Relaxed structures: amorphous Co60Fe30B10

A learned potential made each cell by melting and quenching, and DFT then relaxed it at 0 K.

A cell of the glass, with its volume free (10 B, 60 Co and 30 Fe atoms), relaxed in r2SCAN:
100
Lattice="10.2416 0 0 0 10.2416 0 0 0 10.2416" pbc="T T T"
Co 5.347 5.321 0.131
Fe 2.763 5.278 0.176
Co 3.519 9.051 0.24
Co 7.08 0.754 0.354
Fe 8.204 8.842 0.428
Fe 10.034 0.605 0.688
Fe 2.078 2.588 0.687
Co 7.341 6.338 0.815
Fe 6.505 3.321 0.91
Co 0.939 8.631 0.868
B -0.001 2.854 1.025
B 2.612 7.326 0.961
Fe 4.5 1.501 1.234
Co 0.891 6.307 1.441
Fe 9.057 4.705 1.486
Co 4.566 6.995 1.509
Fe 2.367 0.324 1.665
Co 8.492 2.251 1.799
Fe 3.984 4.061 1.879
Fe 5.25 9.435 1.886
Co 9.24 7.509 2.148
Co 1.245 4.136 2.261
Co 8.357 10.092 2.5
Co 6.396 1.187 2.59
Co 6.074 5.233 2.629
Co 2.799 5.977 2.741
Co 0.487 1.733 2.849
B 7.522 3.679 2.819
Fe 6.806 7.718 2.771
Co 0.342 9.503 2.844
Fe 2.667 8.45 2.931
Co 2.815 2.336 3.073
Co 5.393 2.993 3.391
Co 8.204 5.785 3.445
Co 9.566 3.626 3.704
Co 0.328 6.188 3.799
Co 4.315 0.529 3.885
Co 4.698 7.458 3.929
Co 8.128 1.709 4.008
Co 8.697 8.45 4.228
Co 6.41 9.699 4.162
Co 2.01 0.404 4.302
Co 4.332 5.039 4.29
Co 1.897 4.199 4.559
Co 7.214 3.944 4.759
Co 0.999 8.497 4.844
Co 9.851 0.346 4.894
Fe 2.422 6.536 5.042
Fe 3.781 2.737 5.149
Fe 6.317 6.113 5.167
Co 6.112 1.836 5.405
Fe 3.558 8.91 5.492
Co 8.664 6.612 5.598
Fe 0.936 2.192 5.668
Fe 10.109 4.716 5.684
B 0.45 6.79 5.91
Co 6.82 8.207 5.95
Fe 7.787 0.174 5.975
Co 8.736 2.537 6.074
B 3.312 4.732 6.064
Co 5.343 4.266 6.383
Co 3.186 0.892 6.52
Co 4.227 6.618 6.538
Fe 9.404 8.62 6.57
Co 5.38 10.219 6.572
B 6.899 3.106 6.784
Co 1.209 10.109 6.75
Co 7.886 4.903 6.933
Co 2.483 3.128 7.161
Co 1.627 7.873 7.179
Fe 1.869 5.473 7.496
Co 9.531 0.87 7.566
Fe 4.837 2.232 7.605
Co 10.196 3.738 7.801
Fe 9.905 6.255 7.839
Fe 5.456 8.249 7.808
B 8.25 3.219 7.957
Co 3.343 9.181 7.979
Fe 7.105 1.442 8.095
Fe 4.011 4.798 8.216
Fe 6.112 5.983 8.186
Co 7.934 7.279 8.279
Co 7.46 9.459 8.293
Co 6.383 3.688 8.74
Fe 0.949 1.937 8.87
Fe 9.893 8.847 8.86
B 2.225 3.752 9.034
Co 5.268 10.233 9.146
Co 3.298 1.221 9.169
Co 3.918 6.988 9.178
Co 1.574 9.972 9.275
B 8.675 0.406 9.365
Co 8.291 4.926 9.354
Co 1.529 7.151 9.365
B 5.655 1.917 9.622
Co 8.875 2.465 9.676
Co 4.192 3.268 9.891
Fe 0.468 4.531 9.95
Co 9.509 6.842 10.133
Co 6.027 8.096 10.166

A cell of the glass, with its volume free (10 B, 60 Co and 30 Fe atoms), relaxed in r2SCAN:
100
Lattice="10.2372 0 0 0 10.2372 0 0 0 10.2372" pbc="T T T"
Fe 0.36 6.714 0.036
Co 6.573 6.665 0.029
Co 8.739 3.405 0.138
Co 4.335 5.222 0.332
Co 0.59 1.147 0.4
Co 7.151 1.645 0.418
Co 3.859 9.123 0.569
Fe 6.649 9.176 0.679
Co 8.886 10.166 0.848
Fe 1.033 8.954 1.043
Fe 8.48 5.674 1.082
Co 2.676 7.161 1.128
Co 1.984 4.912 1.215
Co 4.896 1.046 1.523
B 5.886 2.898 1.597
Co 5.136 7.385 1.651
Fe 1.695 2.492 1.861
Co 3.87 3.553 1.997
B 7.196 7.163 2.006
Co 2.683 0.231 2.087
Co 9.295 1.913 2.113
Fe 10.053 4.178 2.142
B 5.146 9.337 2.165
Fe 5.956 5.129 2.26
Fe 9.173 8.11 2.346
Co 0.711 6.431 2.532
Co 7.027 0.982 2.644
Fe 7.638 3.47 2.653
Co 3.642 5.939 2.908
B 8.731 10.162 2.869
Fe 0.565 0.349 2.957
Co 8.345 5.865 3.43
Fe 7.03 8.96 3.395
Co 3.895 8.209 3.494
Co 5.482 2.595 3.558
Co 1.964 4.375 3.621
Co 1.489 8.491 3.583
Co 4.737 0.179 3.691
Fe 3.072 1.961 3.855
Co 6.174 6.915 3.9
B 10.195 5.072 4.045
Co 0.593 2.602 4.112
B 2.791 10.044 4.085
Fe 8.834 1.286 4.518
Co 4.1 4.218 4.467
Co 9.471 9.2 4.59
B 7.057 2.763 4.84
Co 6.474 4.716 4.778
Co 2.176 6.499 4.847
Co 10.105 6.993 4.793
Co 8.809 3.707 4.911
B 8.085 7.576 4.887
Fe 6.42 0.799 4.979
Co 1.238 0.42 5.229
Co 4.525 6.493 5.458
Co 5.408 8.836 5.57
Fe 3.053 8.66 5.669
Co 0.682 4.554 5.826
Co 3.872 0.627 5.859
Co 2.438 2.588 6.035
Co 5.305 2.701 6.129
Fe 8.726 5.732 6.086
Co 7.663 9.342 6.096
B 5.127 4.747 6.327
Co 6.774 6.9 6.334
Co 0.1 2.282 6.399
Co 0.832 8.36 6.446
Fe 2.995 4.929 6.461
Co 7.885 1.893 6.643
Fe 9.646 0.101 6.902
Co 7.011 4.25 7.107
B 4.857 7.622 7.142
Fe 5.89 0.402 7.24
Co 2.926 7.095 7.334
Fe 1.998 10.223 7.436
Fe 8.969 7.94 7.541
Fe 0.621 6.124 7.644
Co 9.234 3.839 7.727
Co 1.58 3.823 7.888
Co 3.756 1.68 7.999
Co 4.062 9.317 7.988
Fe 5.564 5.854 8.14
Fe 4.29 3.899 8.207
Fe 6.538 8.236 8.343
Co 1.124 1.751 8.496
Fe 6.5 2.349 8.492
Fe 8.322 5.821 8.732
Co 7.791 10.152 8.711
Co 9.133 1.72 8.829
Co 0.074 9.534 9.039
Fe 2.031 8.252 9.122
Co 2.519 5.662 9.153
Fe 4.376 7.381 9.423
Co 5.337 0.326 9.512
Co 0.342 4.475 9.755
Co 2.749 0.621 9.863
Co 2.543 3.147 9.965
Co 4.757 2.619 10.116
Fe 6.562 4.228 10.132
Co 8.638 8.021 10.077

A cell of the glass, with its volume free (10 B, 60 Co and 30 Fe atoms), relaxed in r2SCAN:
100
Lattice="10.2342 0 0 0 10.2342 0 0 0 10.2342" pbc="T T T"
Fe 0.193 6.645 0.091
Co 7.057 1.859 0.223
Fe 4.227 7.955 0.221
Fe 0.199 9.174 0.388
Co 1.846 5.016 0.524
Fe 7.807 9.747 0.453
B 6.86 5.66 0.698
Co 2.085 7.637 0.795
Co 5.58 3.869 0.901
Co 8.375 7.285 0.979
B 3.305 3.456 1.096
Co 8.177 4.186 1.147
Co 4.92 1.631 1.234
Co 0.651 3.062 1.19
Fe 2.916 9.95 1.357
Co 8.966 1.398 1.454
Fe 3.932 5.587 1.52
Co 5.39 9.431 1.533
Co 5.871 7.068 1.748
Co 2.585 1.857 2.134
Co 9.968 5.324 2.133
B 10.104 7.446 2.051
B 7.171 8.569 2.136
Co 9.146 9.226 2.454
Fe 7.035 0.4 2.608
Fe 0.607 0.717 2.592
Co 7.029 2.696 2.725
Fe 1.685 6.401 2.734
Co 1.252 8.743 2.787
Co 2.125 4.032 2.892
Co 6.242 4.992 2.858
Fe 3.762 8.005 2.936
Fe 9.525 3.158 3.132
Co 7.902 6.88 3.134
Fe 4.559 3.253 3.181
Co 4.551 0.608 3.276
B 5.482 6.612 3.768
Co 5.889 8.579 3.794
Co 3.57 5.708 3.994
Co 2.457 0.078 4.096
Co 8.815 1.119 4.063
B 2.922 2.132 4.086
Co 8.23 4.782 4.202
Fe 9.956 7.279 4.312
Fe 8.086 9.047 4.456
Co 0.907 2.249 4.566
Fe 0.659 4.921 4.58
Co 2.162 7.829 4.741
Co 6.375 0.544 4.788
Co 6.851 2.735 5.114
Co 5.506 4.916 5.14
Fe 0.314 9.802 5.211
Co 7.144 6.738 5.27
Co 4.372 1.749 5.426
Fe 3.158 3.804 5.421
Co 4.258 9.583 5.492
Co 4.604 7.246 5.631
Co 9.148 3.106 5.717
Co 2.037 1.128 6.211
Fe 2.457 6.058 6.232
Co 6.397 8.846 6.21
Fe 9.269 5.873 6.338
Fe 8.4 0.574 6.381
Co 1.093 3.862 6.605
Co 8.725 8.378 6.585
Fe 7.308 4.574 6.704
Co 0.637 7.514 6.716
Fe 2.57 8.758 6.936
Co 5.952 0.866 7.036
Co 5.363 3.316 6.963
Co 4.554 5.475 7.349
Co 0.069 1.841 7.473
Co 3.176 2.74 7.592
Fe 6.905 6.889 7.624
Co 3.822 0.488 7.687
Co 7.629 2.296 7.832
B 2.563 4.729 7.821
Co 0.506 9.751 7.818
Co 9.336 4.08 7.933
Co 4.722 8.156 7.94
B 1.908 1.036 8.325
Co 0.726 5.721 8.277
Co 7.143 9.534 8.281
B 1.058 7.956 8.824
Fe 2.856 6.647 8.9
Co 9.109 8.05 8.864
Co 8.977 0.503 9.008
Fe 5.284 2.193 9.006
Fe 1.314 3.316 9.037
Co 6.701 4.144 9.038
Co 8.361 5.745 9.276
Co 2.55 9.393 9.282
Fe 3.856 4.188 9.413
Co 5.325 6.015 9.604
Fe 5.101 10.108 9.576
Fe 9.145 2.739 9.72
Fe 6.634 7.9 9.843
Co 3.14 1.71 9.9
Co 0.869 1.084 10.1
B 10.071 4.614 10.113

A cell of the glass, with its volume free (10 B, 60 Co and 30 Fe atoms), relaxed in r2SCAN:
100
Lattice="10.2404 0 0 0 10.2404 0 0 0 10.2404" pbc="T T T"
Co 1.786 3.55 0.063
Co 1.475 5.865 0.246
Co 5.939 3.952 0.624
Fe 4.664 8.009 0.728
B 8.14 3.95 0.807
Co 3.714 5.569 1.012
B 8.453 6.894 1.047
Fe 6.371 9.777 1.033
Co 2.398 1.468 1.097
Fe 8.507 0.824 1.224
Co 9.732 2.873 1.351
Fe 9.797 5.181 1.427
B 5.663 5.933 1.439
Co 0.259 7.53 1.488
Fe 5.158 1.501 1.768
Fe 3.833 3.44 1.941
Co 2.529 7.56 1.898
Co 8.627 8.901 1.913
Co 3.418 9.69 2.028
Fe 0.816 9.769 1.955
Co 7.501 5.274 2.1
Fe 6.785 7.606 2.083
Co 7.349 2.736 2.326
Fe 1.56 3.886 2.488
B 1.165 6.036 2.498
Co 0.692 1.665 2.881
Co 4.705 7.188 2.921
Co 5.335 4.812 3.123
B 8.911 1.699 3.226
Co 3.141 1.685 3.313
Fe 9.207 6.731 3.316
Fe 7.295 0.316 3.502
Co 2.956 5.683 3.473
Co 5.042 10.054 3.538
Co 9.316 3.674 3.614
B 7.863 8.375 3.715
B 7.188 4.174 3.864
Co 5.603 2.334 3.976
Fe 1.196 7.702 4.014
Fe 9.665 9.502 3.963
Co 6.848 6.406 4.198
Co 1.718 0.042 4.271
Co 0.679 5.188 4.323
Co 3.393 8.414 4.318
Fe 3.836 3.677 4.7
Co 1.649 2.766 4.925
Fe 6.184 8.461 4.89
Co 9.954 1.431 5.067
Co 7.786 2.498 5.179
Co 4.49 6.327 5.187
Fe 8.502 5.238 5.321
Fe 3.79 0.873 5.438
Co 6.144 0.482 5.622
Co 6.168 4.62 5.596
Co 8.499 7.862 5.585
B 2.518 9.397 5.9
Co 0.303 6.669 6.034
Fe 2.319 5.025 6.121
Co 0.482 9.086 6.124
Fe 8.5 0.097 6.276
Co 10.116 3.857 6.276
Fe 5.531 2.606 6.377
Co 4.505 8.826 6.389
Co 2.49 7.394 6.473
Co 1.612 1 6.571
B 4.373 4.518 6.638
Fe 3.339 2.713 7.111
Fe 6.752 6.592 7.12
Co 6.765 9.107 7.331
Fe 7.818 3.837 7.398
Co 4.431 6.405 7.461
Co 9.44 1.957 7.601
Co 9.009 5.92 7.568
Co 7.024 1.439 7.68
Co 4.759 0.69 7.836
Fe 8.893 8.284 7.871
Co 2.758 9.401 7.935
Co 1.265 3.084 7.996
Co 1.11 5.486 8.117
Co 0.318 10.176 8.211
Co 5.595 4.104 8.297
Fe 0.973 7.813 8.369
Fe 3.254 4.76 8.67
Co 4.94 8.423 8.673
Co 2.357 1.227 8.902
Co 8.253 0.183 9.133
B 6.238 9.915 9.119
Fe 9.815 4.094 9.325
Co 3.003 7.146 9.298
Co 8.028 2.648 9.592
Co 7.663 5.299 9.572
Fe 5.463 6.148 9.564
Fe 4.075 2.647 9.725
Co 9.607 6.689 9.654
Co 7.334 8.031 9.814
Co 6.133 1.548 9.908
Co 0.211 1.375 10.003
Co 4.184 0.118 10.082
Co 9.784 9.057 10.136
Fe 2.015 9.263 10.215
